Relaxed surfaces of GaAlMgO4 (Imma)

Miller indices refer to the conventional cell with roughly a = 5.8 Å, b = 5.7 Å, c = 8.1 Å. A slab's termination, or an adsorbate's site, needn't be the most stable one. Unless it was free, the lattice is the bulk crystal's, which may come from another functional.

A (001) slab (6 Al, 6 Ga, 6 Mg and 24 O atoms), relaxed in r2SCAN:
42
Lattice="5.7245 0 0 0 5.7839 0 0 0 26.5541" pbc="T T F"
O 1.497 4.269 6.99
O 4.227 4.269 6.99
Al 0 4.27 7.702
Ga 2.862 4.269 8.114
O 0 2.886 9.02
O 0 5.654 9.019
Mg 1.399 1.378 9.145
Mg 4.326 1.378 9.145
O 2.862 0.002 9.319
O 2.862 2.753 9.32
Ga 0 4.27 10.298
O 1.531 1.378 11.218
O 4.193 1.378 11.218
Al 2.862 2.809 11.197
Al 2.862 5.731 11.197
O 1.577 4.27 11.258
O 4.147 4.27 11.258
Ga 0 1.378 12.348
O 2.862 2.859 13.111
O 2.862 5.68 13.111
Mg 1.431 4.27 13.277
Mg 4.293 4.27 13.277
O 0 2.859 13.443
O 0 5.68 13.443
Ga 2.862 1.378 14.206
O 1.331 1.378 15.336
O 4.393 1.378 15.336
O 1.285 4.27 15.296
O 4.44 4.27 15.296
Al 0 2.809 15.357
Al 0 5.731 15.357
Ga 2.862 4.27 16.256
O 0 0.002 17.235
O 0 2.753 17.235
Mg 1.464 1.378 17.409
Mg 4.261 1.378 17.409
O 2.862 2.886 17.534
O 2.862 5.654 17.535
Ga 0 4.269 18.44
Al 2.862 4.27 18.852
O 1.365 4.269 19.564
O 4.36 4.269 19.564

A (001) slab (6 Al, 6 Ga, 6 Mg and 24 O atoms), relaxed in r2SCAN with the first 14 atoms held:
42
Lattice="5.7245 0 0 0 5.7839 0 0 0 25.4583" pbc="T T F"
Ga 2.862 4.338 11.238
O 0 0.042 12.019
O 0 2.85 12.019
Mg 1.431 1.446 12.176
Mg 4.293 1.446 12.176
O 2.862 0.042 12.332
O 2.862 2.85 12.332
Ga 0 4.338 13.113
Al 2.862 0 14.215
O 1.552 1.446 14.22
O 4.173 1.446 14.22
Al 2.862 2.892 14.215
O 1.552 4.338 14.209
O 4.173 4.338 14.209
Ga 0 1.446 7.311
O 2.862 2.924 7.919
O 2.862 5.752 7.919
Mg 1.532 4.338 8.116
Mg 4.192 4.338 8.116
O 0 3.018 8.207
O 0 5.658 8.207
Ga 2.862 1.446 8.975
O 1.283 1.446 10.095
O 4.441 1.446 10.095
O 1.304 4.338 10.143
O 4.421 4.338 10.143
Al 0 2.901 10.161
Al 0 5.775 10.161
Ga 0 1.446 15.264
O 2.862 2.92 16.129
O 2.862 5.756 16.129
O 0 2.934 16.31
Mg 1.444 4.338 16.284
Mg 4.28 4.338 16.284
O 0 5.742 16.31
Ga 2.862 1.446 17.309
Al 0 0.076 18.134
Al 0 2.816 18.134
O 1.251 1.446 18.304
O 4.473 1.446 18.304
O 1.084 4.338 18.332
O 4.641 4.338 18.332

A (110) slab (12 Al, 12 Ga, 12 Mg and 48 O atoms), relaxed in r2SCAN:
84
Lattice="8.1378 0 0 0 8.1561 0 0 0 26.526" pbc="T T F"
O 6.143 2.266 8.048
O 5.997 5.903 8.008
O 1.828 6.32 8.015
Ga 7.724 6.424 8.006
O 1.851 1.765 8.139
Mg 8.105 2.117 8.096
O 7.974 4.314 8.122
Mg 3.957 6.119 8.125
O 3.879 8.083 8.203
O 0.03 0.013 8.255
Al 2.068 0.046 8.354
Al 5.995 4.027 8.364
O 4.208 4.196 8.383
Ga 5.008 1.145 9.022
Ga 1.185 5.027 9.228
Mg 2.024 2.046 10.113
O 8.028 6.265 10.066
Al 8.051 0.109 10.221
O 8.113 1.958 10.158
O 4.034 2.193 10.227
Al 4.044 4.076 10.19
O 5.999 4.126 10.23
O 3.981 5.995 10.189
Mg 5.946 6.174 10.222
O 1.846 8.145 10.213
O 6.142 0.038 10.264
O 2.13 4.036 10.365
Ga 7.076 2.99 11.269
Ga 2.983 7.08 11.272
O 7.973 0.013 12.138
Al 6.031 0.027 12.231
Mg 4.02 2.047 12.225
O 2.006 2.191 12.205
O 3.928 4.089 12.183
Mg 8.062 6.118 12.204
O 6.062 6.293 12.207
O 4.093 0.008 12.336
O 6.023 1.894 12.306
O 0.035 4.088 12.341
Al 1.987 4.067 12.283
O 1.914 5.957 12.27
Ga 0.944 1.108 13.253
Ga 5.012 5.186 13.273
O 5.921 0.01 14.185
O 1.864 4.086 14.19
O 8.071 5.972 14.22
Al 3.97 8.145 14.243
O 2.028 0.01 14.343
O 4.043 1.879 14.256
Mg 6.033 2.04 14.322
O 8.032 2.215 14.32
Al 8.063 4.105 14.295
Mg 1.937 6.125 14.301
O 3.95 6.269 14.321
O 6.122 4.091 14.388
Ga 2.973 3.002 15.254
Ga 7.019 7.068 15.257
O 3.827 8.114 16.161
O 8.095 0.048 16.297
O 1.976 1.917 16.337
Mg 0.011 2.096 16.304
O 4.11 4.067 16.313
O 7.952 4.117 16.262
Al 6.043 4.187 16.305
O 1.922 6.271 16.299
Al 1.912 8.154 16.336
O 5.981 6.036 16.368
Mg 3.933 6.124 16.413
O 6.066 2.187 16.46
Ga 4.772 0.949 17.298
Ga 0.949 5.223 17.504
O 1.748 0.118 18.144
Al 3.889 4.124 18.172
Al 8.099 8.105 18.162
O 2.078 4.005 18.323
O 5.927 4.091 18.271
O 6.12 0.236 18.404
Mg 2 2.041 18.401
O 4.105 5.843 18.387
Mg 5.989 6.195 18.43
O 8.097 1.825 18.518
O 4.128 2.242 18.511
Ga 6.371 2.346 18.52
O 7.951 6.344 18.478

A (211) slab (10 Al, 10 Ga, 10 Mg and 40 O atoms), relaxed in r2SCAN with the first 24 atoms held:
70
Lattice="5.7608 0 0 2.8701 9.578 0 0 0 26.5159" pbc="T T F"
Al 7.136 8.3 11.507
O 2.757 7.017 12.014
O 4.168 2.075 12.148
O 5.825 7.064 12.054
O 1.441 2.192 12.221
Ga 4.196 3.897 12.45
Al 2.815 0.903 12.731
Mg 5.695 0.903 12.731
Mg 7.13 5.692 12.731
Ga 4.303 7.487 13.012
O 7.058 9.192 13.241
O 4.331 9.309 13.314
O 2.674 4.32 13.408
O 5.743 4.367 13.448
Al 1.363 3.084 13.955
O 2.744 1.802 14.462
O 5.812 1.849 14.501
O 7.026 6.437 14.595
O 4.299 6.555 14.668
Ga 7.053 8.26 14.897
Mg 1.356 0.477 15.178
Mg 2.791 5.266 15.178
Al 5.672 5.266 15.178
Ga 4.29 2.272 15.459
O 2.615 7.506 6.903
O 1.295 2.861 7.156
O 4.364 2.926 7.485
Mg 4.042 6.524 7.683
Mg 2.807 1.736 7.793
Ga 7.063 4.491 7.87
Al 5.739 1.858 7.977
O 4.369 0.545 8.3
O 5.516 5.304 8.317
Ga 7.737 8.392 8.26
O 1.254 0.55 8.384
O 2.865 5.166 8.528
Al 4.215 3.898 9.017
O 4.128 7.348 9.541
O 2.906 2.688 9.618
O 5.673 2.747 9.635
O 7.226 7.414 9.776
Ga 4.247 9.188 9.993
Mg 5.668 6.179 10.234
Mg 4.248 1.35 10.29
Al 2.828 6.134 10.324
Ga 1.456 3.135 10.662
O 4.186 4.86 10.728
O 7.199 4.977 10.794
O 8.437 9.543 10.907
O 2.904 0.006 10.97
O 1.305 3.982 15.663
O 4.325 4.109 15.74
O 2.86 8.639 15.726
O 5.557 8.694 15.828
Al 4.181 7.545 16.453
O 5.576 6.186 16.889
O 4.253 1.352 17.034
O 2.924 6.161 17.003
O 1.28 1.246 17.174
Ga 1.439 3.066 17.449
Ga 7.131 6.886 17.546
Mg 2.824 0.02 17.668
Mg 4.253 4.845 17.678
O 4.158 8.405 18.042
Al 5.748 0.043 18.107
O 5.689 3.67 18.289
O 7.177 8.463 18.271
O 3.031 3.407 18.35
Al 4.502 2.378 18.539
O 5.188 1.089 19.402

A (101) slab (6 Al, 6 Ga, 6 Mg and 24 O atoms), relaxed in r2SCAN with the first 18 atoms held:
42
Lattice="5.7608 0 0 2.8572 5.0023 0 0 0 28.3712" pbc="T T F"
O 5.647 1.606 11.834
O 2.955 1.666 11.846
O 4.188 4.103 11.84
O 7.221 4.241 11.846
Ga 1.433 2.504 12.474
Mg 4.26 0.801 13.107
Ga 4.183 4.1 13.74
O 4.156 2.363 14.368
O 1.429 2.501 14.374
O 8.422 4.938 14.368
O 5.73 4.998 14.38
Al 2.802 1.626 15.45
Mg 5.682 1.626 15.45
Al 7.111 4.127 15.45
O 4.175 0.751 16.526
O 1.448 0.889 16.531
O 2.731 3.257 16.519
O 5.799 3.317 16.531
O 3.009 2.001 7.546
O 7.539 4.122 7.546
Ga 3.923 0.605 8.067
Mg 3.764 3.857 8.221
Ga 1.465 2.522 8.848
O 1.251 0.67 9.41
O 5.511 3.255 9.41
O 4.329 0.841 9.835
O 2.864 3.334 9.861
Mg 5.644 4.948 10.726
Al 4.258 2.472 10.768
Al 8.567 4.972 10.768
Ga 4.267 4.149 17.107
Mg 7.126 2.465 17.853
Ga 4.165 0.746 18.416
O 4.224 4.124 18.918
O 5.65 1.607 19.145
O 2.713 1.573 19.195
O 7.02 4.077 19.195
Al 1.36 0.777 20.168
Al 5.659 3.297 20.168
Mg 2.783 3.288 20.348
O 6.909 2.339 21.099
O 4.474 4.269 21.187
